Relaxed structures from a DFT study of hexafluoroacetylacetone (enol) adsorbed on a free monolayer of MoS2, with one top S in 16 missing

They can include metastable forms and reference structures, such as a clean host or a free molecule. Learned potentials proposed many of the starting structures, and made any amorphous part.

A slab (C5F6H2Mo16O2S31), relaxed in r2SCAN+rVV10 with the first atom held:
62
Lattice="12.6927 0 0 -6.3464 10.9922 0 0 0 24" pbc="T T F"
S 1.587 0.916 5.052
S 6.328 9.175 5.004
S 4.747 0.935 5.11
S 7.907 0.935 5.109
S 11.067 0.915 5.052
S -0.02 3.682 5.08
S 3.167 3.678 5.096
S 6.329 3.677 5.112
S 9.49 3.678 5.1
S -1.608 6.43 5.088
S 1.569 6.431 5.084
S 4.765 6.424 5.06
S 7.892 6.424 5.063
S -3.197 9.197 5.06
S -0.02 9.188 5.101
S 3.159 9.198 5.057
Mo -0.02 1.816 6.603
Mo 3.15 1.841 6.648
Mo 9.505 1.838 6.65
Mo -1.611 4.594 6.643
Mo 1.575 4.595 6.639
Mo -0.019 7.349 6.644
Mo -3.219 7.361 6.619
Mo 3.182 7.361 6.614
Mo 6.328 7.402 6.577
Mo -4.827 10.065 6.571
Mo 4.789 10.064 6.569
Mo 6.327 1.849 6.671
Mo 4.748 4.608 6.654
Mo 7.907 4.607 6.656
Mo -1.619 10.094 6.655
Mo 1.58 10.094 6.653
S 1.52 0.865 8.157
S 4.726 0.928 8.219
S 7.926 0.926 8.217
S 11.134 0.859 8.16
S -0.015 3.65 8.171
S 3.15 3.684 8.206
S 6.327 3.694 8.22
S 9.505 3.681 8.208
S -1.624 6.439 8.185
S 1.59 6.44 8.18
S 4.78 6.507 8.171
S 7.873 6.507 8.174
S -3.282 9.176 8.172
S -0.019 9.172 8.207
S 3.243 9.173 8.168
F 6.373 9.278 10.156
F 0.703 4.978 11.105
F -1.245 4.025 11.207
C 6.06 9.935 11.286
F 4.739 10.132 11.299
O 1.768 0.088 11.357
C 0.473 0.255 11.355
H 2.156 1.025 11.371
C -0.149 1.469 11.405
H 11.468 1.541 11.405
O 1.917 2.596 11.429
C 0.682 2.627 11.467
C 0.011 3.998 11.681
F 6.382 9.15 12.319
F -0.047 4.245 13.001

A slab (C5F6H2Mo16O2S31), relaxed in r2SCAN+rVV10 with the first atom held:
62
Lattice="12.6927 0 0 -6.3464 10.9922 0 0 0 24" pbc="T T F"
S 1.587 0.916 5.052
S 11.074 0.919 5.043
S 4.766 6.423 5.049
S 3.161 9.198 5.045
S 6.331 9.178 4.996
S 4.745 0.936 5.105
S 7.908 0.937 5.096
S -0.017 3.682 5.076
S 3.164 3.674 5.092
S 6.328 3.677 5.1
S 9.491 3.682 5.085
S -1.607 6.434 5.077
S 1.569 6.429 5.076
S 7.893 6.427 5.051
S -3.197 9.202 5.055
S -0.021 9.19 5.091
Mo -0.017 1.819 6.603
Mo 3.15 1.839 6.648
Mo 9.507 1.843 6.634
Mo -1.61 4.596 6.632
Mo 1.573 4.595 6.635
Mo 4.748 4.608 6.644
Mo 7.908 4.609 6.642
Mo -3.219 7.363 6.609
Mo -0.018 7.352 6.634
Mo 3.183 7.36 6.603
Mo 6.328 7.402 6.566
Mo -4.827 10.067 6.569
Mo -1.616 10.096 6.649
Mo 1.582 10.094 6.64
Mo 4.789 10.066 6.559
Mo 6.328 1.851 6.661
S 11.13 0.864 8.148
S 1.519 0.861 8.164
S 4.733 0.929 8.214
S 7.934 0.928 8.198
S -0.02 3.658 8.173
S 3.152 3.685 8.199
S 6.329 3.697 8.208
S 9.504 3.684 8.195
S -1.624 6.441 8.174
S 1.59 6.442 8.172
S 4.781 6.506 8.16
S 7.873 6.507 8.162
S -3.279 9.175 8.165
S -0.014 9.174 8.199
S 3.244 9.172 8.154
F 6.249 9.207 10.141
F 7.216 2.244 11.129
F 7.035 0.085 11.257
O 11.965 0.645 11.324
H 11.364 1.46 11.334
F 4.696 8.255 11.319
C 5.543 9.287 11.281
C 4.809 10.614 11.347
O 9.889 2.065 11.402
H 2.833 9.821 11.432
C 3.448 10.705 11.412
C 9.229 1.022 11.466
C 7.712 1.154 11.707
F 6.398 9.171 12.302
F 7.496 1.244 13.031

A slab (C5F6H2Mo16O2S31), relaxed in r2SCAN+rVV10 with the first atom held:
62
Lattice="12.6927 0 0 -6.3464 10.9922 0 0 0 24" pbc="T T F"
S 1.587 0.916 5.052
S -3.196 9.198 5.048
S 6.329 9.174 5.001
S 4.749 0.936 5.104
S 7.913 0.933 5.105
S 11.074 0.914 5.054
S -0.014 3.678 5.079
S 3.168 3.674 5.096
S 6.329 3.674 5.106
S 9.493 3.673 5.093
S -1.603 6.426 5.076
S 1.574 6.428 5.08
S 4.766 6.422 5.058
S 7.891 6.42 5.052
S -0.012 9.186 5.093
S 3.165 9.197 5.056
Mo -0.016 1.816 6.609
Mo 3.152 1.835 6.649
Mo 9.509 1.836 6.648
Mo -1.607 4.591 6.635
Mo 1.575 4.593 6.638
Mo 7.91 4.605 6.647
Mo -0.015 7.346 6.635
Mo -3.217 7.357 6.603
Mo 3.184 7.359 6.613
Mo 6.331 7.399 6.572
Mo -4.825 10.065 6.566
Mo -1.614 10.093 6.642
Mo 1.585 10.093 6.649
Mo 4.793 10.064 6.571
Mo 6.331 1.847 6.666
Mo 4.751 4.605 6.651
S -3.273 9.172 8.149
S 1.522 0.857 8.163
S 4.732 0.921 8.214
S 7.93 0.926 8.213
S 11.138 0.86 8.165
S -0.017 3.656 8.176
S 3.153 3.68 8.203
S 6.332 3.692 8.214
S 9.508 3.682 8.201
S -1.625 6.437 8.171
S 1.589 6.439 8.179
S 4.784 6.505 8.168
S 7.879 6.504 8.163
S -0.018 9.169 8.194
S 3.247 9.173 8.165
F 7.439 8.887 10.669
F 1.705 8.619 11.071
H -2.174 7.019 11.233
F 0.677 10.525 11.191
O -0.617 7.318 11.303
O -3.129 7.363 11.27
C -0.641 8.547 11.442
C -3.021 8.656 11.41
F -4.242 10.674 11.367
C -1.834 9.326 11.491
C -4.363 9.355 11.548
H -1.807 10.399 11.593
C 0.704 9.267 11.659
F -4.853 9.146 12.779
F 0.958 9.328 12.978

A slab (C5F6H2Mo16O2S31), relaxed in r2SCAN+rVV10 with the first atom held:
62
Lattice="12.6927 0 0 -6.3464 10.9922 0 0 0 24" pbc="T T F"
S 1.587 0.916 5.052
S 6.329 9.174 5.005
S 4.752 0.934 5.105
S 7.914 0.936 5.11
S 11.073 0.915 5.058
S -0.017 3.681 5.083
S 3.169 3.678 5.097
S 6.332 3.677 5.111
S 9.493 3.676 5.101
S -1.604 6.428 5.085
S 1.574 6.431 5.084
S 4.768 6.423 5.061
S 7.894 6.422 5.061
S -3.194 9.196 5.054
S -0.013 9.188 5.097
S 3.165 9.2 5.061
Mo -0.016 1.818 6.61
Mo 3.154 1.837 6.645
Mo -1.607 4.594 6.643
Mo 1.575 4.595 6.64
Mo -3.216 7.36 6.614
Mo -0.015 7.35 6.64
Mo 3.186 7.361 6.615
Mo 6.331 7.401 6.577
Mo -4.822 10.062 6.568
Mo -1.615 10.092 6.648
Mo 4.794 10.065 6.576
Mo 6.331 1.849 6.67
Mo 9.509 1.838 6.654
Mo 4.753 4.607 6.654
Mo 7.91 4.607 6.656
Mo 1.583 10.094 6.653
S 1.527 0.859 8.153
S 4.733 0.923 8.212
S 7.928 0.926 8.219
S 11.139 0.861 8.169
S -0.014 3.657 8.182
S 3.152 3.679 8.198
S 6.33 3.693 8.222
S 9.508 3.683 8.208
S -1.622 6.441 8.181
S 1.59 6.441 8.18
S 4.784 6.507 8.171
S 7.879 6.507 8.172
S -3.276 9.173 8.167
S -0.017 9.172 8.204
S 3.245 9.173 8.171
F -5.644 9.916 10.626
F 4.213 4.9 11.12
F 2.044 4.877 11.171
O 3.062 0.041 11.323
H 3.809 0.727 11.291
O 4.268 2.241 11.355
F 12.304 0.606 11.451
C 1.966 0.739 11.454
C 1.924 2.101 11.53
C 3.169 2.794 11.483
H 0.986 2.624 11.62
C -5.624 10.865 11.567
C 3.155 4.322 11.681
F -5.646 10.259 12.763
F 3.177 4.59 12.998
